Relaxed point defects in TeSiGa2 (I-42d)

Each is one defect in a periodic cell, named by the atoms that it adds and removes. Nearby atoms may have rearranged, and its site needn't be the most stable one. Unless it was free, the lattice is the bulk crystal's, which may come from another functional.

One Te vacancy (Ga24Si12Te11, charge +2), relaxed in r2SCAN:
47
Lattice="2.9537 -8.8612 -5.9137 2.9537 8.8612 -5.9137 8.8612 -2.9537 5.9137" pbc="T T T"
Te 5.905 -2.953 -8.871
Te 5.904 2.94 -8.879
Si 8.874 -0.051 -8.843
Ga 4.406 -4.715 -7.369
Ga 7.372 -1.188 -7.363
Ga 4.448 1.167 -7.373
Si 5.934 -5.888 -5.95
Te 8.855 -2.962 -5.919
Si 5.919 0.007 -5.904
Si 11.798 -0.001 -5.876
Te 2.962 2.938 -5.92
Te 8.862 2.954 -5.91
Si 5.925 5.886 -5.875
Ga 7.097 -4.418 -4.425
Ga 4.734 -1.478 -4.443
Ga 10.586 -1.495 -4.439
Ga 7.096 1.485 -4.431
Ga 4.705 4.403 -4.436
Ga 4.96 -7.186 -4.23
Ga 12.778 -4.63 -4.242
Te 8.863 -5.913 -2.962
Si 5.902 -2.95 -2.964
Te 2.947 -0.008 -2.952
Te 8.86 0 -2.968
Si 11.779 2.933 -2.986
Si 5.91 2.954 -2.964
Si 11.807 -2.914 -2.945
Ga 10.141 -9.822 -1.692
Ga 1.68 -2.001 -1.685
Ga 7.378 -7.655 -1.468
Ga 10.336 -4.151 -1.48
Ga 4.451 -4.143 -1.476
Ga 7.393 -1.779 -1.5
Ga 10.364 1.72 -1.475
Ga 4.459 1.755 -1.475
Ga 7.364 4.146 -1.478
Si 8.861 2.927 -0.054
Te 11.815 -5.903 -0.009
Si 8.868 -2.949 -0.024
Te 5.909 -0.018 -0.013
Ga 7.693 -4.421 1.446
Ga 10.073 -7.371 1.453
Ga 4.157 -1.455 1.458
Ga 10.052 -1.501 1.456
Ga 7.655 1.469 1.459
Te 5.912 -2.959 2.942
Si 8.908 0.009 2.919

One Te vacancy (Ga24Si12Te11, charge -2), loosely relaxed in r2SCAN:
47
Lattice="2.9537 -8.8612 -5.9137 2.9537 8.8612 -5.9137 8.8612 -2.9537 5.9137" pbc="T T T"
Te 5.892 -3.066 -8.831
Si 8.903 -0.067 -8.8
Ga 4.431 1.123 -7.468
Ga 4.389 -4.781 -7.38
Ga 7.357 -1.271 -7.39
Si 5.95 -5.93 -5.959
Si 5.919 -0.001 -5.956
Si 5.498 6.218 -5.987
Te 2.979 -2.951 -5.896
Te 8.878 -2.995 -5.923
Ga 13.369 -4.463 -4.735
Ga 10.755 -1.523 -4.479
Ga 7.14 1.476 -4.51
Ga 4.753 4.468 -4.486
Ga 7.073 -4.435 -4.407
Ga 4.712 -1.388 -4.413
Ga 4.974 -7.215 -4.22
Si 11.988 -3.097 -3.144
Te 2.969 -5.896 -2.96
Te 8.875 -5.933 -2.954
Si 5.866 -2.922 -2.956
Te 8.887 -0.078 -3.047
Si 5.936 2.939 -3.033
Te 2.903 -0.023 -2.934
Si 11.75 3.096 -2.808
Ga 10.445 -4.127 -1.552
Ga 4.439 1.72 -1.579
Ga 4.176 -3.887 -1.502
Ga 7.414 -1.809 -1.482
Ga 10.257 1.722 -1.531
Ga 7.418 4.081 -1.53
Ga 10.806 -10.525 -1.378
Ga 7.52 -7.778 -1.433
Ga 12.139 4.689 -0.783
Te 5.887 -5.864 -0.079
Te 11.842 -0.025 -0.088
Si 9.135 -8.967 0.001
Si 8.937 -2.968 -0.027
Te 5.908 -0.033 -0.023
Si 8.851 2.917 -0.001
Ga 7.669 -4.449 1.445
Ga 4.065 -1.506 1.418
Ga 10.123 -1.465 1.464
Ga 7.694 1.444 1.482
Ga 10.001 -7.29 1.579
Te 5.889 -2.958 2.929
Si 8.849 -0.07 2.952

One Te vacancy (Ga24Si12Te11, charge +1, atomic moments summing to 0.3 μB), relaxed in r2SCAN:
47
Lattice="2.9537 -8.8612 -5.9137 2.9537 8.8612 -5.9137 8.8612 -2.9537 5.9137" pbc="T T T"
Te 5.905 -2.952 -8.876
Te 5.905 2.948 -8.875
Si 8.871 -0.036 -8.845
Ga 4.409 -4.728 -7.394
Ga 7.373 -1.191 -7.368
Ga 4.444 1.175 -7.381
Si 5.918 -5.902 -5.951
Te 8.862 -2.96 -5.915
Si 5.912 0.006 -5.907
Si 11.839 -0.03 -5.875
Te 2.959 2.943 -5.923
Si 5.893 5.917 -5.882
Ga 7.087 -4.435 -4.427
Ga 4.722 -1.475 -4.44
Ga 10.61 -1.493 -4.43
Ga 7.097 1.486 -4.438
Ga 4.71 4.416 -4.431
Ga 4.91 -7.214 -4.259
Ga 12.878 -4.554 -4.339
Te 8.869 -5.924 -2.966
Si 5.893 -2.956 -2.966
Si 11.83 -2.935 -2.96
Te 2.931 -0.014 -2.952
Te 8.858 -0.006 -2.97
Si 5.908 2.951 -2.963
Ga 10.246 -9.951 -1.585
Ga 1.552 -1.866 -1.562
Ga 7.411 -7.689 -1.465
Ga 10.348 -4.157 -1.491
Ga 4.422 -4.123 -1.472
Ga 7.383 -1.785 -1.495
Ga 10.352 1.737 -1.495
Ga 4.441 1.75 -1.488
Ga 7.378 4.148 -1.493
Si 8.867 2.941 -0.056
Te 5.907 -5.911 -0.016
Te 11.816 -5.914 -0.013
Si 8.871 -2.957 -0.029
Te 5.904 -0.018 -0.016
Ga 7.686 -4.431 1.446
Ga 10.063 -7.373 1.469
Ga 4.143 -1.459 1.466
Ga 10.048 -1.498 1.457
Ga 7.676 1.476 1.458
Si 8.842 -5.909 2.937
Te 5.917 -2.95 2.941
Si 8.881 -0.01 2.926

One Te vacancy (Ga24Si12Te11, charge -1, atomic moments summing to 0.5 μB), loosely relaxed in r2SCAN:
47
Lattice="2.9537 -8.8612 -5.9137 2.9537 8.8612 -5.9137 8.8612 -2.9537 5.9137" pbc="T T T"
Te 5.895 -3.015 -8.882
Si 8.859 -0.066 -8.82
Ga 4.421 -4.754 -7.4
Ga 7.328 -1.26 -7.381
Ga 4.414 1.134 -7.443
Si 5.942 -5.922 -5.952
Te 2.972 -2.969 -5.91
Te 8.864 -2.987 -5.924
Si 5.883 -0.01 -5.926
Si 5.688 6.037 -5.923
Ga 13.419 -4.32 -4.824
Ga 7.11 1.455 -4.472
Ga 7.08 -4.433 -4.411
Ga 10.684 -1.52 -4.446
Ga 4.678 -1.426 -4.386
Ga 4.739 4.416 -4.425
Ga 4.922 -7.239 -4.262
Si 11.991 -3.059 -3.152
Te 2.951 -5.912 -2.975
Te 8.87 -5.932 -2.963
Te 8.871 -0.068 -3.012
Si 5.926 2.91 -2.981
Si 5.871 -2.942 -2.949
Si 11.776 3.024 -2.875
Te 2.842 -0.052 -2.841
Ga 10.456 -4.136 -1.574
Ga 7.418 -7.71 -1.46
Ga 4.281 -4.015 -1.488
Ga 7.402 -1.807 -1.476
Ga 4.436 1.706 -1.524
Ga 10.282 1.725 -1.523
Ga 7.416 4.09 -1.511
Ga 10.453 -10.155 -1.444
Ga 0.817 -1.5 -0.971
Si 8.945 -2.974 -0.05
Si 8.947 -8.881 0.037
Te 5.861 -5.871 -0.045
Te 5.925 -0.025 0.002
Te 11.823 -0.034 -0.046
Si 8.913 2.978 -0.016
Ga 7.697 -4.452 1.432
Ga 10.025 -7.313 1.538
Ga 4.105 -1.498 1.456
Ga 10.097 -1.498 1.479
Ga 7.723 1.501 1.466
Te 5.909 -2.958 2.928
Si 8.868 -0.03 2.933

One Si vacancy (Ga24Si11Te12, charge -4), loosely relaxed in r2SCAN:
47
Lattice="2.9537 -8.8612 -5.9137 2.9537 8.8612 -5.9137 8.8612 -2.9537 5.9137" pbc="T T T"
Te 5.925 -2.981 -8.89
Si 8.73 -0.009 -8.746
Ga 4.413 -4.7 -7.411
Ga 7.082 -0.845 -6.966
Ga 4.864 0.73 -6.951
Si 5.919 -5.879 -5.932
Te 8.953 -2.968 -5.916
Te 3.009 -2.923 -5.89
Te 14.726 -2.934 -5.867
Si 11.795 0.017 -5.862
Te 2.966 2.863 -5.934
Ga 5.174 -1.108 -4.874
Ga 6.671 1.11 -4.923
Ga 7.126 -4.366 -4.47
Ga 4.679 4.37 -4.464
Ga 4.745 -7.317 -4.375
Ga 12.952 -4.491 -4.369
Ga 10.727 -1.519 -4.302
Si 5.917 -2.792 -3.113
Si 5.936 2.803 -3.123
Te 2.909 -0.007 -2.961
Te 8.886 0.019 -2.989
Si 11.798 2.957 -2.953
Te 8.827 5.896 -2.963
Te 2.946 -5.855 -2.948
Te 8.851 -5.917 -2.941
Si 11.988 -2.951 -2.802
Ga 4.454 -4.006 -1.602
Ga 4.397 1.795 -1.551
Ga 10.395 -4.147 -1.459
Ga 7.434 -1.775 -1.543
Ga 1.445 -1.718 -1.473
Ga 10.361 1.684 -1.46
Ga 7.334 4.019 -1.54
Ga 10.297 -10.033 -1.448
Ga 7.328 -7.668 -1.437
Te 5.847 -5.86 -0.047
Si 8.872 -2.952 -0.006
Si 2.932 -2.944 -0.017
Te 5.87 -0.017 -0.009
Si 8.869 2.922 -0.024
Ga 7.65 -4.457 1.429
Ga 10.101 -7.346 1.471
Ga 10.04 -1.475 1.504
Ga 4.023 -1.445 1.541
Ga 7.652 1.466 1.469
Si 8.825 -0.009 2.965

One Si vacancy (Ga24Si11Te12, charge +2), relaxed in r2SCAN:
47
Lattice="2.9537 -8.8612 -5.9137 2.9537 8.8612 -5.9137 8.8612 -2.9537 5.9137" pbc="T T T"
Te 5.886 -2.998 -8.844
Si 8.611 -0.017 -8.648
Ga 4.055 1.561 -7.78
Ga 4.434 -4.807 -7.414
Ga 7.01 -1.184 -7.048
Te 3.03 -2.957 -6.001
Si 5.904 -5.971 -5.907
Te 8.829 -2.968 -5.894
Te 2.942 2.978 -5.87
Ga 5.147 -1.573 -4.858
Ga 13.065 -4.482 -4.479
Ga 10.661 -1.493 -4.517
Ga 4.709 -7.422 -4.397
Ga 7.17 -4.557 -4.425
Ga 4.75 4.48 -4.449
Ga 7.463 1.847 -4.089
Te 3.143 -0.089 -3.139
Te 8.881 -6.024 -2.954
Te 2.962 -5.808 -2.984
Si 11.745 -3.076 -3.036
Si 6.012 -2.984 -3.036
Te 8.906 -0.03 -2.946
Si 5.791 2.987 -2.884
Te 8.82 5.909 -2.923
Ga 10.352 -10.058 -1.478
Ga 7.347 -7.744 -1.454
Ga 10.295 -4.209 -1.482
Ga 4.428 -4.002 -1.504
Ga 1.531 -1.723 -1.54
Ga 4.376 1.645 -1.463
Ga 10.367 1.828 -1.494
Ga 7.385 4.139 -1.457
Ga 7.348 -1.784 -1.443
Si 8.902 -8.84 -0.016
Te 5.926 -5.839 -0.044
Si 8.873 -2.957 -0.021
Si 2.948 -2.885 0.002
Te 0.015 -0.006 -0.017
Si 8.843 2.918 0.012
Te 5.84 -0.053 0.061
Ga 10.049 -7.288 1.423
Ga 7.668 -4.361 1.507
Ga 10.1 -1.587 1.514
Ga 7.698 1.376 1.46
Ga 3.976 -1.481 1.657
Si 8.878 -5.851 2.931
Si 8.894 -0.089 2.934

One Si vacancy (Ga24Si11Te12, charge -2), loosely relaxed in r2SCAN:
47
Lattice="2.9537 -8.8612 -5.9137 2.9537 8.8612 -5.9137 8.8612 -2.9537 5.9137" pbc="T T T"
Te 5.897 0.022 -11.705
Te 5.992 -2.961 -8.844
Te 5.917 2.964 -8.777
Ga 4.432 -4.71 -7.499
Ga 4.672 0.118 -7.062
Ga 7.162 -0.086 -7.043
Si 5.925 -5.84 -5.997
Te 8.872 -2.861 -5.999
Te 3.079 2.75 -5.992
Si 11.828 -0.005 -5.852
Si 5.88 5.886 -5.902
Ga 4.667 -1.143 -4.686
Ga 7.187 1.183 -4.687
Ga 7.076 -4.276 -4.563
Ga 4.678 4.323 -4.482
Ga 4.78 -7.208 -4.396
Ga 12.994 -4.619 -4.398
Ga 10.725 -1.572 -4.378
Si 5.865 -2.739 -3.14
Si 5.973 2.784 -3.132
Te 8.788 -5.865 -3.001
Si 5.895 -8.718 -2.877
Si 11.858 -3.135 -2.908
Te 2.854 0.023 -2.93
Te 8.958 -0.043 -2.931
Si 11.825 2.941 -2.936
Te 8.823 5.897 -2.924
Ga 4.419 -3.979 -1.62
Ga 10.287 -4.206 -1.483
Ga 7.366 -1.781 -1.519
Ga 4.448 1.791 -1.544
Ga 7.34 4.03 -1.537
Ga 10.336 -10.052 -1.426
Ga 7.433 -7.61 -1.43
Ga 1.423 -1.751 -1.411
Ga 10.417 1.673 -1.431
Te 11.782 -5.955 -0.02
Te 5.944 -5.775 -0.046
Si 8.853 -2.943 -0.012
Te 5.825 -0.027 0.022
Si 8.853 2.871 -0.048
Ga 10.036 -1.42 1.431
Ga 10.103 -7.414 1.535
Ga 7.699 -4.411 1.497
Ga 7.621 1.467 1.473
Ga 3.999 -1.494 1.583
Si 8.807 -0.018 2.94

One Si vacancy (Ga24Si11Te12, charge -3, atomic moments summing to 0.5 μB), loosely relaxed in r2SCAN:
47
Lattice="2.9537 -8.8612 -5.9137 2.9537 8.8612 -5.9137 8.8612 -2.9537 5.9137" pbc="T T T"
Te 5.884 0.02 -11.777
Te 5.957 -2.96 -8.878
Si 8.818 0.061 -8.803
Te 5.912 2.955 -8.83
Ga 4.42 -4.678 -7.429
Ga 7.143 -0.683 -7.126
Ga 4.799 0.479 -6.964
Si 5.918 -5.847 -5.95
Te 2.974 -2.937 -5.892
Te 8.895 -2.89 -5.95
Si 11.815 0.015 -5.865
Te 2.994 2.839 -5.942
Si 5.897 5.901 -5.918
Ga 6.834 1.026 -4.82
Ga 4.91 -1.061 -4.71
Ga 7.096 -4.312 -4.501
Ga 4.701 4.349 -4.47
Ga 4.755 -7.282 -4.401
Ga 12.972 -4.516 -4.381
Ga 10.728 -1.519 -4.325
Si 5.88 -2.77 -3.102
Si 5.953 2.783 -3.12
Te 8.825 -5.879 -2.975
Te 8.898 -0.003 -2.97
Te 8.845 5.9 -2.958
Te 2.884 0.018 -2.933
Si 11.808 2.944 -2.945
Si 11.938 -3.012 -2.835
Ga 4.438 -4.033 -1.597
Ga 7.337 4.041 -1.554
Ga 10.349 -4.168 -1.469
Ga 7.409 -1.775 -1.529
Ga 10.365 1.69 -1.454
Ga 4.419 1.803 -1.531
Ga 10.32 -10.03 -1.447
Ga 7.376 -7.634 -1.437
Ga 1.443 -1.748 -1.45
Te 5.866 -5.863 -0.037
Si 8.862 -2.951 -0.005
Te 5.866 -0.015 -0.001
Si 8.858 2.925 -0.023
Ga 7.668 -4.459 1.446
Ga 10.107 -7.384 1.51
Ga 4.05 -1.466 1.535
Ga 10.035 -1.445 1.476
Ga 7.637 1.48 1.469
Si 8.827 0.011 2.955

One Si vacancy (Ga24Si11Te12, charge +1, atomic moments summing to 0.6 μB), relaxed in r2SCAN:
47
Lattice="2.9537 -8.8612 -5.9137 2.9537 8.8612 -5.9137 8.8612 -2.9537 5.9137" pbc="T T T"
Te 5.894 -3.04 -8.882
Si 8.682 -0.008 -8.698
Ga 4.063 1.57 -7.786
Ga 4.391 -4.752 -7.349
Ga 7.164 -1.289 -7.196
Si 5.888 -5.924 -5.866
Te 8.899 -3.015 -5.908
Te 3.142 -2.835 -5.915
Te 8.695 2.933 -5.897
Ga 5.658 -1.204 -4.847
Ga 13.059 -4.48 -4.48
Ga 10.66 -1.457 -4.475
Ga 4.771 4.428 -4.473
Ga 4.704 -7.402 -4.386
Ga 7.179 -4.513 -4.403
Ga 6.873 1.23 -4.312
Te 2.963 -5.788 -2.989
Si 11.751 -3.077 -3.019
Si 6.064 -2.883 -3.046
Te 3.093 -0.051 -3.045
Te 8.881 -5.994 -2.915
Te 8.9 -0.02 -2.949
Si 5.817 2.931 -2.91
Te 8.812 5.905 -2.936
Ga 10.313 -10.044 -1.471
Ga 4.472 -3.975 -1.523
Ga 1.497 -1.71 -1.539
Ga 10.359 1.798 -1.517
Ga 7.412 4.074 -1.517
Ga 7.292 -7.667 -1.401
Ga 10.333 -4.208 -1.418
Ga 7.438 -1.775 -1.427
Ga 4.348 1.716 -1.447
Te 11.811 -11.802 -0.005
Si 8.881 -8.801 -0.011
Si 8.859 -3.001 0.039
Si 2.935 -2.894 -0.021
Te 5.857 -0.027 0.05
Te 11.773 -0.011 0.041
Si 8.86 2.907 0.005
Ga 10.087 -7.24 1.389
Ga 7.581 -4.45 1.47
Ga 7.682 1.401 1.474
Ga 10.056 -1.606 1.591
Ga 4.013 -1.473 1.594
Si 8.863 -5.861 2.922
Si 8.868 -0.05 2.971

One Si vacancy (Ga24Si11Te12, charge -1, atomic moments summing to 0.5 μB), loosely relaxed in r2SCAN:
47
Lattice="2.9537 -8.8612 -5.9137 2.9537 8.8612 -5.9137 8.8612 -2.9537 5.9137" pbc="T T T"
Te 5.896 0.019 -11.746
Te 6.001 -2.973 -8.846
Si 8.794 0.122 -8.777
Te 5.914 2.937 -8.782
Ga 4.442 -4.712 -7.505
Ga 4.569 0.327 -6.967
Ga 7.303 -0.245 -6.835
Si 5.919 -5.855 -5.997
Te 8.863 -2.834 -5.979
Te 3.066 2.751 -5.969
Si 11.832 0.007 -5.869
Si 5.883 5.896 -5.905
Ga 4.605 -1.22 -4.699
Ga 7.265 1.252 -4.657
Ga 7.081 -4.301 -4.568
Ga 4.695 4.33 -4.49
Ga 4.754 -7.245 -4.413
Ga 13.031 -4.602 -4.396
Ga 10.739 -1.553 -4.381
Si 5.868 -2.755 -3.161
Si 5.964 2.785 -3.128
Te 8.799 -5.867 -3.03
Si 11.886 -3.115 -2.912
Te 8.964 -0.054 -2.921
Te 2.846 0.02 -2.949
Si 11.827 2.946 -2.941
Te 8.847 5.904 -2.936
Ga 4.392 -3.986 -1.631
Ga 7.391 4.031 -1.575
Ga 7.43 -7.616 -1.455
Ga 10.28 -4.188 -1.502
Ga 7.331 -1.768 -1.514
Ga 10.406 1.687 -1.457
Ga 4.44 1.771 -1.544
Ga 10.346 -10.04 -1.436
Ga 1.423 -1.754 -1.415
Te 11.762 -5.964 -0.056
Te 5.957 -5.768 -0.075
Si 8.834 -2.942 -0.03
Te 5.808 -0.026 0.026
Si 8.868 2.88 -0.031
Ga 10.013 -1.432 1.427
Ga 10.092 -7.419 1.545
Ga 7.699 -4.415 1.489
Ga 7.619 1.462 1.456
Ga 3.993 -1.507 1.605
Si 8.81 -0.005 2.93

One Ga vacancy (Ga23Si12Te12, charge -3), loosely relaxed in r2SCAN:
47
Lattice="2.9537 -8.8612 -5.9137 2.9537 8.8612 -5.9137 8.8612 -2.9537 5.9137" pbc="T T T"
Te 5.918 -2.893 -8.845
Ga 7.526 -0.982 -7.557
Ga 4.471 1.27 -7.444
Ga 4.61 -4.923 -7.276
Si 5.935 0.017 -5.985
Te 2.986 -3.023 -5.911
Te 8.834 -2.966 -5.918
Te 3.043 -8.796 -5.825
Si 5.761 -6.29 -5.624
Ga 7.021 -4.57 -4.494
Ga 13.07 -4.397 -4.502
Ga 4.761 -1.494 -4.489
Ga 10.643 -1.524 -4.466
Ga 7.044 1.508 -4.459
Ga 4.715 4.503 -4.406
Si 5.765 -8.487 -3.271
Te 2.962 -5.896 -3.025
Si 5.912 -3.006 -2.993
Si 11.862 -2.963 -2.967
Te 2.98 -0.012 -2.963
Te 8.856 0 -2.986
Te 8.821 5.936 -2.963
Te 8.896 -5.921 -2.933
Si 5.883 2.972 -2.943
Ga 7.343 -7.836 -1.58
Ga 10.401 -4.174 -1.476
Ga 4.344 -4.132 -1.518
Ga 7.398 -1.81 -1.511
Ga 10.329 1.786 -1.473
Ga 7.372 4.148 -1.457
Ga 10.39 -10.117 -1.417
Ga 1.396 -1.726 -1.437
Ga 4.383 1.866 -1.384
Te 5.891 -5.915 -0.052
Si 8.87 -8.87 -0.012
Si 8.882 -2.986 -0.022
Si 2.945 -2.899 -0.005
Te 5.958 -0.026 -0.018
Te 11.793 0.009 0.025
Si 8.859 2.953 0.016
Ga 10.018 -7.403 1.539
Ga 7.614 -4.418 1.467
Ga 10.031 -1.51 1.502
Ga 4.039 -1.346 1.507
Ga 7.723 1.455 1.517
Si 8.827 -5.872 2.944
Si 8.907 -0.025 3.014

One Ga vacancy (Ga23Si12Te12, charge -1), loosely relaxed in r2SCAN:
47
Lattice="2.9537 -8.8612 -5.9137 2.9537 8.8612 -5.9137 8.8612 -2.9537 5.9137" pbc="T T T"
Te 5.882 -2.951 -8.787
Ga 7.302 -0.812 -7.803
Ga 4.39 1.336 -7.437
Ga 4.368 -5.227 -6.92
Te 8.747 -2.871 -6.019
Si 11.746 -0.015 -5.978
Si 5.893 0.092 -6.023
Te 2.986 -8.82 -5.905
Te 3.02 -3.051 -5.853
Si 5.994 -6.469 -5.392
Ga 13.061 -4.4 -4.468
Ga 4.834 -1.487 -4.498
Ga 10.58 -1.518 -4.494
Ga 7.105 -4.548 -4.374
Ga 7.026 1.52 -4.447
Ga 4.696 4.505 -4.375
Si 5.973 -8.362 -3.471
Te 2.921 -5.895 -3.03
Si 5.935 -2.984 -2.964
Si 11.854 -2.92 -2.993
Te 8.85 0.014 -3.003
Si 11.744 2.968 -2.994
Te 8.738 5.937 -3.019
Te 8.998 -5.863 -2.898
Te 3.021 -0.065 -2.94
Si 5.839 2.961 -2.903
Ga 7.371 -7.646 -1.61
Ga 10.291 -10.153 -1.462
Ga 4.326 -4.122 -1.548
Ga 1.366 -1.767 -1.474
Ga 7.503 -1.847 -1.532
Ga 10.287 1.803 -1.484
Ga 10.483 -4.141 -1.443
Ga 7.312 4.17 -1.43
Ga 4.477 1.685 -1.327
Te 5.862 -5.876 -0.059
Si 8.946 -2.995 0.009
Si 2.904 -2.925 -0.03
Te 6.115 -0.072 -0.003
Te 11.77 0.059 0.043
Si 8.848 2.995 0.013
Ga 4.118 -1.347 1.317
Ga 9.969 -7.419 1.492
Ga 7.617 -4.406 1.451
Ga 10.097 -1.528 1.535
Ga 7.821 1.492 1.572
Si 8.908 -0.096 3.053

One Ga vacancy (Ga23Si12Te12, charge -2, atomic moments summing to 0.5 μB), loosely relaxed in r2SCAN:
47
Lattice="2.9537 -8.8612 -5.9137 2.9537 8.8612 -5.9137 8.8612 -2.9537 5.9137" pbc="T T T"
Te 5.887 -2.933 -8.793
Ga 7.426 -0.911 -7.664
Ga 4.442 1.3 -7.441
Ga 4.521 -5.03 -7.132
Te 8.783 -2.906 -5.976
Si 5.917 0.047 -6.001
Te 3.012 -3.034 -5.878
Si 11.789 -0.013 -5.946
Te 3.026 -8.795 -5.838
Si 5.89 -6.338 -5.54
Ga 13.059 -4.401 -4.484
Ga 4.797 -1.49 -4.487
Ga 10.611 -1.521 -4.477
Ga 7.04 1.518 -4.465
Ga 7.073 -4.544 -4.447
Ga 4.698 4.511 -4.381
Si 5.872 -8.457 -3.331
Te 2.976 -5.929 -3.053
Si 5.929 -2.997 -2.979
Si 11.856 -2.943 -2.973
Te 8.845 0.003 -2.997
Si 11.766 2.961 -2.99
Te 8.771 5.942 -3.003
Te 8.938 -5.89 -2.918
Te 2.997 -0.029 -2.946
Si 5.866 2.964 -2.934
Ga 7.365 -7.73 -1.58
Ga 4.319 -4.126 -1.546
Ga 7.443 -1.826 -1.511
Ga 1.361 -1.74 -1.459
Ga 10.304 1.789 -1.475
Ga 10.336 -10.147 -1.436
Ga 10.443 -4.163 -1.45
Ga 4.436 1.783 -1.366
Ga 7.337 4.157 -1.444
Te 5.876 -5.892 -0.069
Si 8.915 -2.989 -0.002
Si 2.906 -2.911 -0.026
Te 6.016 -0.044 -0.01
Te 11.789 0.032 0.033
Si 8.846 2.967 0.019
Ga 4.063 -1.352 1.407
Ga 10.013 -7.427 1.514
Ga 7.618 -4.419 1.458
Ga 10.057 -1.511 1.523
Ga 7.766 1.464 1.547
Si 8.9 -0.06 3.045

One interstitial Te atom (Ga24Si12Te13, charge -2), relaxed in r2SCAN:
49
Lattice="2.9537 -8.8612 -5.9137 2.9537 8.8612 -5.9137 8.8612 -2.9537 5.9137" pbc="T T T"
Te 5.907 -2.927 -8.929
Ga 4.153 -4.559 -7.569
Ga 7.425 -1.069 -7.519
Ga 4.443 1.152 -7.417
Si 5.594 -5.752 -6.2
Te 8.858 -2.865 -6.073
Te 2.996 3.004 -5.957
Si 5.888 -0.063 -5.935
Si 11.806 -0.133 -5.877
Te 3.055 -2.942 -5.752
Te 8.678 2.847 -5.741
Ga 6.859 -4.246 -4.844
Te 8.256 -6.442 -4.574
Ga 4.768 -7.284 -4.541
Ga 13.024 -4.465 -4.524
Ga 4.778 4.453 -4.49
Ga 10.623 -1.568 -4.4
Ga 6.925 1.412 -4.377
Ga 4.805 -1.469 -4.306
Si 6.001 -8.765 -3.087
Te 2.987 -5.92 -2.956
Si 6.031 -3.042 -2.977
Si 11.866 -3.035 -2.985
Te 8.878 -0.021 -2.995
Te 3.004 0.092 -2.912
Si 5.852 2.961 -2.94
Ga 10.26 -10.088 -1.556
Te 8.458 -5.439 -1.638
Ga 7.644 -2.017 -1.571
Ga 1.533 -1.77 -1.565
Ga 10.4 1.804 -1.601
Ga 7.413 4.152 -1.571
Ga 4.5 -4.174 -1.467
Ga 7.308 -7.777 -1.309
Ga 4.465 1.968 -1.292
Ga 10.635 -4.046 -1.228
Te 6.038 -0.333 -0.312
Si 8.914 2.947 -0.134
Si 3.007 -2.916 -0.048
Si 9.129 -2.779 0.101
Ga 7.654 1.339 1.118
Ga 7.946 -4.574 1.158
Ga 10.059 -7.467 1.434
Ga 4.25 -1.462 1.412
Ga 10.111 -1.26 1.604
Te 5.961 -3.01 2.843
Si 8.952 -5.933 2.855
Si 8.652 0.117 2.875
Te 8.874 -2.954 5.832

One interstitial Te atom (Ga24Si12Te13, charge -1, atomic moments summing to 0.4 μB), loosely relaxed in r2SCAN:
49
Lattice="2.9537 -8.8612 -5.9137 2.9537 8.8612 -5.9137 8.8612 -2.9537 5.9137" pbc="T T T"
Te 5.914 -2.934 -8.942
Ga 4.217 -4.644 -7.626
Ga 7.44 -1.082 -7.512
Ga 4.462 1.172 -7.407
Si 5.658 -5.829 -6.22
Te 8.885 -2.882 -6.054
Si 11.836 -0.088 -5.851
Si 5.928 -0.032 -5.942
Te 2.969 2.971 -5.944
Te 3.068 -2.993 -5.815
Te 8.738 2.909 -5.743
Ga 6.856 -4.24 -4.918
Ga 4.765 -7.276 -4.516
Te 8.264 -6.455 -4.455
Ga 13.018 -4.455 -4.505
Ga 4.76 4.437 -4.485
Ga 4.814 -1.466 -4.358
Ga 10.638 -1.546 -4.399
Ga 6.988 1.426 -4.376
Si 6.011 -8.728 -3.045
Si 6.027 -3.041 -3.027
Si 11.882 -3 -2.975
Te 2.96 0.044 -2.991
Te 8.902 -0.021 -2.989
Si 5.856 2.947 -2.95
Te 2.994 -5.903 -2.935
Te 8.514 -5.388 -1.838
Ga 7.618 -2.001 -1.61
Ga 10.411 1.786 -1.567
Ga 10.289 -10.059 -1.513
Ga 4.513 -4.141 -1.48
Ga 1.532 -1.764 -1.52
Ga 7.396 4.123 -1.546
Ga 4.411 1.808 -1.443
Ga 7.335 -7.724 -1.267
Ga 10.675 -4.061 -1.229
Te 5.986 -0.284 -0.331
Si 8.924 2.953 -0.119
Si 3.011 -2.929 -0.031
Si 9.031 -2.911 0.068
Ga 7.663 1.346 1.116
Ga 7.748 -4.435 1.431
Ga 4.209 -1.426 1.413
Ga 10.078 -7.42 1.462
Ga 10.042 -1.351 1.547
Si 8.648 0.076 2.843
Si 8.939 -5.904 2.898
Te 5.921 -2.956 2.896
Te 8.879 -2.945 5.863

One interstitial Si atom (Ga24Si13Te12, charge +2), relaxed in r2SCAN:
49
Lattice="2.9537 -8.8612 -5.9137 2.9537 8.8612 -5.9137 8.8612 -2.9537 5.9137" pbc="T T T"
Te 5.858 -2.988 -8.826
Ga 4.44 1.194 -7.402
Ga 4.34 -4.788 -7.298
Ga 7.405 -1.195 -7.308
Si 5.95 -5.862 -5.91
Te 8.859 -2.944 -5.885
Si 5.909 0.037 -5.916
Si 11.778 0.024 -5.917
Si 4.617 7.411 -4.46
Ga 4.715 -7.285 -4.444
Ga 7.074 -4.399 -4.393
Ga 12.917 -4.419 -4.424
Ga 4.73 -1.461 -4.45
Ga 10.622 -1.457 -4.425
Ga 7.104 1.484 -4.433
Ga 4.695 4.354 -4.438
Si 5.922 -8.87 -2.985
Te 2.938 -5.885 -2.954
Te 8.857 -5.872 -2.96
Te 2.969 0.039 -2.975
Te 8.866 0.023 -2.97
Si 5.929 2.944 -2.954
Si 11.801 2.939 -2.977
Si 5.91 -2.896 -2.948
Si 11.802 -2.919 -2.944
Te 8.885 5.867 -2.937
Ga 10.229 -9.93 -1.574
Ga 1.482 -1.729 -1.582
Ga 7.402 -7.597 -1.475
Ga 4.464 -4.144 -1.508
Ga 10.338 -4.111 -1.465
Ga 7.416 -1.746 -1.481
Ga 4.428 1.79 -1.482
Ga 10.331 1.776 -1.485
Ga 7.349 4.15 -1.458
Te 11.76 -11.747 -0.043
Te 5.888 -5.882 -0.019
Te 11.803 -5.889 0.009
Si 2.954 -2.918 0.016
Si 8.87 -2.927 0.001
Te 11.801 -0.001 -0.03
Te 5.966 0.051 -0.025
Si 8.858 2.969 -0.029
Ga 10.049 -7.364 1.459
Ga 7.705 -4.419 1.464
Ga 4.361 -1.461 1.463
Ga 10.041 -1.454 1.476
Ga 7.679 1.54 1.488
Si 8.85 0.029 2.93
